Relaxed surfaces of GdC2Ti4O4 (P2/m)

Miller indices refer to the conventional cell with roughly a = 5.2 Å, b = 3.1 Å, c = 8.0 Å, beta = 91.1°. A slab's termination, or an adsorbate's site, needn't be the most stable one. Unless it was free, the lattice is the bulk crystal's, which may come from another functional.

A (001) slab (8 C, 4 Gd, 16 O and 16 Ti atoms, net moment 28.8 μB), relaxed in r2SCAN:
44
Lattice="6.0186 0 0 2.8602 5.2955 0 0 0 31.2815" pbc="T T F"
Gd 8.856 5.282 7.937
O 1.421 0.847 9.244
O 4.537 0.837 9.235
O 2.892 3.594 9.235
O 5.902 3.52 9.405
Ti 2.948 1.758 10.404
Ti 5.958 1.825 10.48
Ti 4.437 4.375 10.48
Ti 7.344 4.38 10.492
C 0.006 0.004 11.671
C 2.997 0.01 11.662
C 1.433 2.633 11.662
C 4.432 2.643 11.662
Ti 4.464 0.87 12.821
Ti 2.887 3.514 12.821
Ti 1.509 0.9 12.867
Ti 5.949 3.548 12.89
O 2.995 1.786 14.008
O 7.435 4.435 14.024
O 5.933 1.743 14.142
O 4.354 4.392 14.142
Gd 4.382 2.613 15.644
Gd 8.828 5.265 15.638
O 4.417 0.84 17.139
O 2.838 3.487 17.139
O 1.336 0.797 17.273
O 5.775 3.444 17.258
Ti 2.822 1.683 18.414
Ti 7.261 4.331 18.392
Ti 5.886 1.713 18.461
Ti 4.305 4.365 18.461
C 4.325 2.58 19.61
C 7.352 2.573 19.62
C 5.758 5.246 19.62
C 8.779 5.236 19.62
Ti 4.392 0.758 20.801
Ti 2.754 3.504 20.801
Ti 5.866 3.499 20.789
Ti 1.383 0.825 20.878
O 7.308 4.359 21.877
O 2.911 1.736 22.037
O 5.813 1.746 22.047
O 4.299 4.285 22.047
Gd 4.354 2.597 23.344

A (001) slab (4 C, 2 Gd, 8 O and 8 Ti atoms, net moment 15.2 μB), relaxed in r2SCAN with the first 7 atoms held:
22
Lattice="3.0829 0 0 0 5.169 0 0 0 29.7845" pbc="T T F"
Ti 1.541 4.285 12.819
Ti 0 1.764 12.88
O 0 3.49 14.018
O 1.541 0.825 14.144
Gd 0 5.106 15.641
O 1.541 4.218 17.138
O 0 1.554 17.264
Gd 0 0.157 7.758
O 1.541 4.33 9.195
O 0 1.697 9.263
Ti 1.541 0.877 10.523
Ti 0 3.414 10.46
C 0 0.004 11.663
C 1.541 2.585 11.665
Ti 0 3.298 18.377
Ti 1.541 0.765 18.453
C 1.541 2.465 19.601
C 0 5.037 19.595
Ti 0 1.577 20.914
Ti 1.541 4.158 20.93
O 1.541 0.742 21.829
O 0 3.342 21.818

A (11-2) slab (10 C, 5 Gd, 20 O and 20 Ti atoms, net moment 34.9 μB), relaxed in r2SCAN:
55
Lattice="6.0186 0 0 2.7521 9.5173 0 0 0 24.6286" pbc="T T F"
O 5.74 6.699 7.555
Gd 4.637 4.736 7.774
C 8.7 9.455 7.84
O 2.984 6.443 7.892
C 5.709 9.498 7.902
O 3.04 2.922 7.993
O 5.923 2.914 7.974
Ti 7.13 8.043 8.024
Ti 4.223 8.059 7.992
Ti 4.453 1.418 8.1
Ti 1.448 1.473 8.081
O 4.169 8.006 9.908
O 4.393 4.477 10.023
O 7.227 7.912 9.993
Ti 5.972 0.007 10.074
C 4.421 1.44 10.113
C 1.413 1.453 10.114
Ti 2.883 2.882 10.145
Gd 2.795 6.106 10.071
Ti 5.643 9.485 10.105
Ti 5.95 2.934 10.181
O 1.396 4.381 10.278
Ti 1.347 1.376 12.17
Ti 4.401 1.49 12.226
O 5.673 9.4 12.232
O 8.625 9.47 12.159
C 2.86 2.911 12.314
C 5.87 2.911 12.314
Gd 7.246 7.669 12.314
Ti 1.319 4.331 12.403
O 2.799 5.938 12.397
Ti 4.373 4.445 12.459
O 5.866 5.868 12.469
O 4.324 1.44 14.351
Ti 5.789 2.887 14.448
Ti 2.838 2.939 14.484
C 1.3 4.381 14.515
C 4.308 4.368 14.514
Ti 2.829 5.853 14.523
O 1.328 1.344 14.606
Ti 5.767 5.815 14.554
O 7.264 7.426 14.635
Gd 5.677 9.233 14.557
O 4.303 7.333 14.721
Ti 4.273 4.348 16.548
Ti 7.286 4.403 16.529
O 2.681 2.899 16.636
Ti 4.25 7.28 16.637
Ti 7.361 7.295 16.604
O 5.816 2.907 16.654
C 2.764 5.84 16.726
O 5.489 8.896 16.736
C 5.791 5.883 16.789
Gd 1.083 1.085 16.854
O 2.732 8.639 17.074

A (101) slab (6 C, 3 Gd, 12 O and 12 Ti atoms, net moment 21 μB), relaxed in r2SCAN with the first 11 atoms held:
33
Lattice="3.0829 0 0 0 9.5525 0 0 0 26.323" pbc="T T F"
O 1.541 5.082 11.992
Ti 0 0.033 12.093
Gd 0 3.344 12.083
Ti 0 6.654 12.073
C 1.541 8.12 12.083
O 1.541 1.606 12.174
O 0 6.664 14.14
Ti 1.541 8.102 14.138
C 0 0 14.234
Ti 1.541 1.451 14.331
O 0 2.889 14.328
O 1.541 2.26 7.611
C 1.541 5.228 7.68
O 1.541 8.337 7.78
Ti 0 3.803 7.897
Ti 0 6.672 7.885
Gd 0 0.589 7.957
O 0 3.757 9.798
Ti 1.541 5.261 9.865
C 0 6.684 9.929
O 0 0.062 10.026
Ti 1.541 8.106 10.008
O 1.541 7.949 16.299
C 1.541 1.425 16.404
Ti 0 2.868 16.367
Gd 0 6.247 16.432
Ti 0 9.519 16.389
O 1.541 4.424 16.529
O 0 0.071 18.394
Ti 1.541 1.33 18.402
Ti 1.541 4.282 18.505
O 0 5.575 18.548
C 0 2.853 18.582
